Relaxed crystal structures

Hf2VTe2 (I4/mmm), relaxed in r2SCAN+rVV10:
{"group": "I4/mmm", "cell": {"a": 3.636, "c": 17.759}, "sites": [["V", "2a", 0, 0, 0], ["Hf", "4e", 0, 0, 0.4143], ["Te", "4e", 0, 0, 0.1632]]}

Hf2VTe2 (I4/mmm), no spin, relaxed in r2SCAN+rVV10:
{"group": "I4/mmm", "cell": {"a": 3.606, "c": 17.734}, "sites": [["V", "2a", 0, 0, 0], ["Hf", "4e", 0, 0, 0.4146], ["Te", "4e", 0, 0, 0.1631]]}

NiHf2Te2 (I4/mmm), relaxed in r2SCAN+rVV10:
{"group": "I4/mmm", "cell": {"a": 3.657, "c": 16.773}, "sites": [["Ni", "2a", 0, 0, 0], ["Hf", "4e", 0, 0, 0.4166], ["Te", "4e", 0, 0, 0.1619]]}

FeHfTe (P-3m1), relaxed in r2SCAN+rVV10:
{"group": "P-3m1", "cell": {"a": 4.106, "c": 9.624}, "sites": [["Hf", "2c", 0, 0, 0.1648], ["Fe", "2d", "1/3", "2/3", 0.0271], ["Te", "2d", "1/3", "2/3", 0.3334]]}

FeHfTe (P-3m1), no spin, relaxed in r2SCAN+rVV10:
{"group": "P-3m1", "cell": {"a": 3.749, "c": 10.577}, "sites": [["Hf", "2c", 0, 0, 0.17], ["Fe", "2d", "1/3", "2/3", -0.0088], ["Te", "2d", "1/3", "2/3", 0.3495]]}

MnHf2Te2 (I4/mmm), relaxed in r2SCAN+rVV10:
{"group": "I4/mmm", "cell": {"a": 3.624, "c": 18.039}, "sites": [["Mn", "2a", 0, 0, 0], ["Hf", "4e", 0, 0, 0.4142], ["Te", "4e", 0, 0, 0.1632]]}

MnHf2Te2 (I4/mmm), no spin, relaxed in r2SCAN+rVV10:
{"group": "I4/mmm", "cell": {"a": 3.574, "c": 17.456}, "sites": [["Mn", "2a", 0, 0, 0], ["Hf", "4e", 0, 0, 0.4165], ["Te", "4e", 0, 0, 0.1626]]}

Hf3TiTe2 (C2/m), relaxed in r2SCAN+rVV10:
{"group": "C2/m", "cell": {"a": 14.945, "b": 3.714, "c": 9.893, "beta": 90.51}, "sites": [["Hf", "4i", 0.2341, 0, 0.8863], ["Hf", "4i", 0.5779, 0, 0.912], ["Ti", "4i", 0.8991, 0, 0.8643], ["Hf", "4i", 0.7103, 0, 0.6225], ["Te", "4i", 0.0678, 0, 0.6862], ["Te", "4i", 0.3576, 0, 0.6513]]}

ScHf3Te2 (C2/m), relaxed in r2SCAN+rVV10:
{"group": "C2/m", "cell": {"a": 15.05, "b": 3.862, "c": 10.124, "beta": 92.28}, "sites": [["Hf", "4i", 0.2275, 0, 0.8936], ["Hf", "4i", 0.5747, 0, 0.9089], ["Hf", "4i", 0.8965, 0, 0.8669], ["Sc", "4i", 0.6969, 0, 0.6308], ["Te", "4i", 0.0615, 0, 0.69], ["Te", "4i", 0.3412, 0, 0.6511]]}

Hf3VTe2 (C2/m), relaxed in r2SCAN+rVV10:
{"group": "C2/m", "cell": {"a": 14.957, "b": 3.603, "c": 10.041, "beta": 91.41}, "sites": [["Hf", "4i", 0.2495, 0, 0.8794], ["Hf", "4i", 0.5849, 0, 0.9297], ["V", "4i", 0.9086, 0, 0.8518], ["Hf", "4i", 0.7153, 0, 0.6248], ["Te", "4i", 0.0741, 0, 0.7014], ["Te", "4i", 0.3647, 0, 0.6398]]}

HfTiTe (C2/m), relaxed in r2SCAN+rVV10:
{"group": "C2/m", "cell": {"a": 14.705, "b": 3.708, "c": 9.814, "beta": 91}, "sites": [["Ti", "4i", 0.2386, 0, 0.8889], ["Hf", "4i", 0.5838, 0, 0.9147], ["Ti", "4i", 0.9022, 0, 0.8589], ["Hf", "4i", 0.7124, 0, 0.6244], ["Te", "4i", 0.0712, 0, 0.6893], ["Te", "4i", 0.3595, 0, 0.6505]]}

HfTiTe (C2/m), no spin, relaxed in r2SCAN+rVV10:
{"group": "C2/m", "cell": {"a": 14.605, "b": 3.754, "c": 9.676, "beta": 90.77}, "sites": [["Ti", "4i", 0.2331, 0, 0.8966], ["Hf", "4i", 0.5801, 0, 0.9095], ["Ti", "4i", 0.897, 0, 0.8691], ["Hf", "4i", 0.7096, 0, 0.6239], ["Te", "4i", 0.0673, 0, 0.6836], ["Te", "4i", 0.3556, 0, 0.6583]]}

ScHf2TiTe2 (C2/m), relaxed in r2SCAN+rVV10:
{"group": "C2/m", "cell": {"a": 14.806, "b": 3.809, "c": 10.066, "beta": 93.26}, "sites": [["Hf", "4i", 0.2308, 0, 0.8917], ["Hf", "4i", 0.5747, 0, 0.9121], ["Ti", "4i", 0.8949, 0, 0.8702], ["Sc", "4i", 0.6961, 0, 0.6274], ["Te", "4i", 0.0594, 0, 0.6922], ["Te", "4i", 0.3434, 0, 0.6561]]}

Hf3TiTe2 (C2/m), relaxed in PBEsol:
{"group": "C2/m", "cell": {"a": 14.887, "b": 3.598, "c": 9.98, "beta": 90.35}, "sites": [["Hf", "4i", 0.2499, 0, 0.8795], ["Hf", "4i", 0.5871, 0, 0.9305], ["Ti", "4i", 0.9072, 0, 0.8379], ["Hf", "4i", 0.7181, 0, 0.626], ["Te", "4i", 0.0765, 0, 0.7019], ["Te", "4i", 0.3698, 0, 0.6328]]}
